Relaxed surfaces of CsZnBaBF4O4H4 (I-4)

Miller indices refer to the conventional cell with roughly a = 8.0 Å, c = 7.1 Å. A slab's termination, or an adsorbate's site, needn't be the most stable one. Unless it was free, the lattice is the bulk crystal's, which may come from another functional.

A (100) slab (3 B, 3 Ba, 3 Cs, 12 F, 12 H, 12 O and 3 Zn atoms), relaxed in r2SCAN:
48
Lattice="6.9738 0 0 0 7.9484 0 0 0 27.3528" pbc="T T F"
H 5.736 2.875 8.117
F 4.338 7.276 8.344
H 4.439 5.544 8.522
O 4.288 4.606 8.741
O 6.153 3.065 8.96
F 2.348 1.483 9.372
Cs 6.884 7.932 9.45
B 5.266 4.041 9.676
Ba 1.84 3.947 9.787
Zn 3.414 7.926 9.837
O 6.189 5.041 10.243
F 2.318 6.454 10.415
O 4.476 3.386 10.745
H 4.674 2.444 10.841
F 4.616 0.609 11.194
H 6.019 5.173 11.187
F 1.097 3.355 12.204
H 2.405 6.732 12.204
H 1.065 1.473 12.465
O 0.876 0.536 12.606
F 6.002 5.449 13.033
O 2.631 6.887 13.134
B 1.755 0 13.676
Ba 5.281 0 13.676
Zn 0.049 3.974 13.676
Cs 3.558 3.974 13.676
O 2.631 1.062 14.219
F 6.002 2.499 14.319
O 0.876 7.412 14.747
H 1.065 6.475 14.888
H 2.405 1.217 15.148
F 1.097 4.594 15.149
H 6.019 2.775 16.166
F 4.616 7.34 16.159
H 4.674 5.505 16.512
O 4.476 4.563 16.608
F 2.318 1.495 16.938
O 6.189 2.907 17.11
Zn 3.414 0.022 17.516
Ba 1.84 4.001 17.566
B 5.266 3.908 17.677
Cs 6.884 0.017 17.903
F 2.348 6.466 17.981
O 6.153 4.883 18.392
O 4.288 3.342 18.612
H 4.439 2.405 18.831
F 4.338 0.673 19.009
H 5.736 5.074 19.236

A (130) slab (5 B, 5 Ba, 5 Cs, 20 F, 20 H, 20 O and 5 Zn atoms), relaxed in r2SCAN with the first 40 atoms held:
80
Lattice="6.9738 0 0 -3.4869 12.5676 0 0 0 31.0971" pbc="T T F"
F -2.459 10.964 12.428
O 4.356 2.951 12.694
O -0.869 4.64 12.744
H -1.04 5.573 12.938
H 1.04 9.424 12.853
F -1.028 7.42 13.217
Ba 1.743 3.77 13.564
B 5.23 3.77 13.564
F 5.946 0.121 13.911
H 5.933 1.968 14.19
H -2.447 10.685 14.275
O 6.104 2.9 14.383
O 4.356 4.59 14.434
F 1.028 9.144 14.7
Zn 0 7.541 14.821
Cs 3.487 7.541 14.821
F 1.028 5.937 14.941
O -2.618 10.491 15.208
O -0.869 12.181 15.258
H 4.527 4.397 15.367
H 2.447 0.546 15.451
F 2.459 2.393 15.731
B -1.743 11.311 16.077
Ba 1.743 11.311 16.077
F -1.028 7.661 16.424
H -1.04 9.508 16.704
H 1.04 5.657 16.788
O -0.869 10.441 16.897
O -2.618 12.13 16.947
F 4.515 4.117 17.213
Cs 0 2.514 17.334
Zn 3.487 2.514 17.334
F 4.515 0.91 17.455
O 0.869 5.464 17.721
O 2.618 7.154 17.771
H -2.447 11.937 17.88
H 2.447 8.087 17.965
F 2.459 9.933 18.244
Ba -1.743 6.284 18.591
B 1.743 6.284 18.591
F 1.967 5.939 8.832
H 1.249 7.548 9.578
Cs -0.169 4.22 9.747
Zn 3.275 5.346 10.006
F 3.946 3.575 10.105
F 4.846 6.418 10.064
O 0.819 8.144 10.212
O 2.743 9.678 10.306
H 2.562 10.628 10.316
F 2.654 12.492 10.645
Ba -1.747 8.734 11.028
B 1.77 8.878 11.062
Cs 3.551 0.14 11.724
F 2.204 5.319 11.655
H 4.345 3.256 11.766
H 2.279 7.047 11.832
O 2.609 7.958 11.892
O 0.902 9.714 11.94
Zn 0.025 0.014 12.294
F 1.103 1.594 12.348
F 2.478 2.652 18.99
H 4.525 0.62 19.27
H 2.468 4.498 19.254
O 2.652 5.433 19.411
O 0.847 7.034 19.52
Cs 0.085 10.02 19.833
Zn 3.553 10.01 19.799
F -2.339 11.634 19.765
F -2.343 8.45 19.877
O 4.278 0.466 20.197
H 5.301 3.021 20.407
H 1.264 7.004 20.385
O 5.903 2.292 20.574
Ba 1.661 1.224 20.922
B 5.128 1.161 21.172
F 2.545 10.283 21.36
H 2.53 11.96 21.711
O 6.171 0.355 21.789
O 4.108 1.654 22.158
H 4.525 1.817 23.005

A (310) slab (5 B, 5 Ba, 5 Cs, 20 F, 20 H, 20 O and 5 Zn atoms), relaxed in r2SCAN with the first 34 atoms held:
80
Lattice="6.9738 0 0 -3.4869 12.5676 0 0 0 30.4839" pbc="T T F"
O 2.618 2.593 12.967
F -1.028 6.33 12.973
F 1.028 8.599 13.124
B 1.743 3.77 13.171
Ba 5.23 3.77 13.171
F -2.459 11.509 13.217
F 5.946 1.21 13.369
O 2.618 4.948 13.375
H -2.447 9.864 14.102
H 2.447 5.353 14.237
O 0.869 3.566 14.348
Zn 0 0 14.427
Cs 3.487 0 14.427
O 4.356 9.001 14.507
H -1.04 7.215 14.618
H 1.04 2.704 14.753
O -0.869 7.62 15.48
F 2.459 11.357 15.486
F 1.028 1.059 15.638
F 4.515 3.968 15.731
B -1.743 8.797 15.684
Ba 1.743 8.797 15.684
F 2.459 6.237 15.882
O -0.869 9.975 15.888
H 4.527 2.323 16.615
H -1.04 10.38 16.751
Cs 0 5.027 16.941
Zn 3.487 5.027 16.941
O 4.356 8.593 16.862
O 4.356 1.461 17.02
H 2.447 12.242 17.131
H 4.527 7.731 17.267
O 6.104 0.079 17.994
F 2.459 3.817 18
F 4.485 1.517 8.395
F 2.588 4.071 8.911
H 0.937 12.48 9.049
Cs 0.043 2.783 9.131
H 2.169 9.776 9.482
Zn 3.483 2.57 9.57
O 0.744 11.665 9.551
O 2.616 10.246 10.189
F 2.314 1.346 10.533
Cs 3.581 6.465 10.575
B 1.745 11.392 10.585
F 4.715 3.529 10.732
F 0.783 6.433 10.732
Ba -1.719 11.275 10.695
O 2.692 12.506 10.802
F -1.287 8.754 10.994
H 5.976 0.407 11.621
H 0.93 4.845 11.618
O 0.969 11.091 11.825
Zn -0.069 7.617 11.914
O 0.861 3.956 12.007
H 2.402 2.169 12.117
H 1.208 10.229 12.197
Ba 1.78 1.251 18.047
B 5.179 1.201 18.222
F 4.498 6.026 18.247
F 0.938 8.857 18.349
F -1.21 11.263 18.437
O 6.059 2.371 18.573
H 0.955 7.301 19.19
O 4.235 0.961 19.326
H 5.685 2.743 19.374
Zn -0.157 10.006 19.422
Cs 3.306 10.104 19.442
H 2.413 4.636 19.699
O 0.716 6.478 19.651
H 4.402 0.138 19.814
F -1.279 8.801 20.433
O 2.589 5.123 20.518
F 0.871 11.045 20.591
Ba 5.076 6.396 20.653
B 1.577 6.15 20.788
O 2.411 7.295 21.261
H 1.873 7.932 21.737
O 0.575 5.722 21.815
H 0.996 5.178 22.483
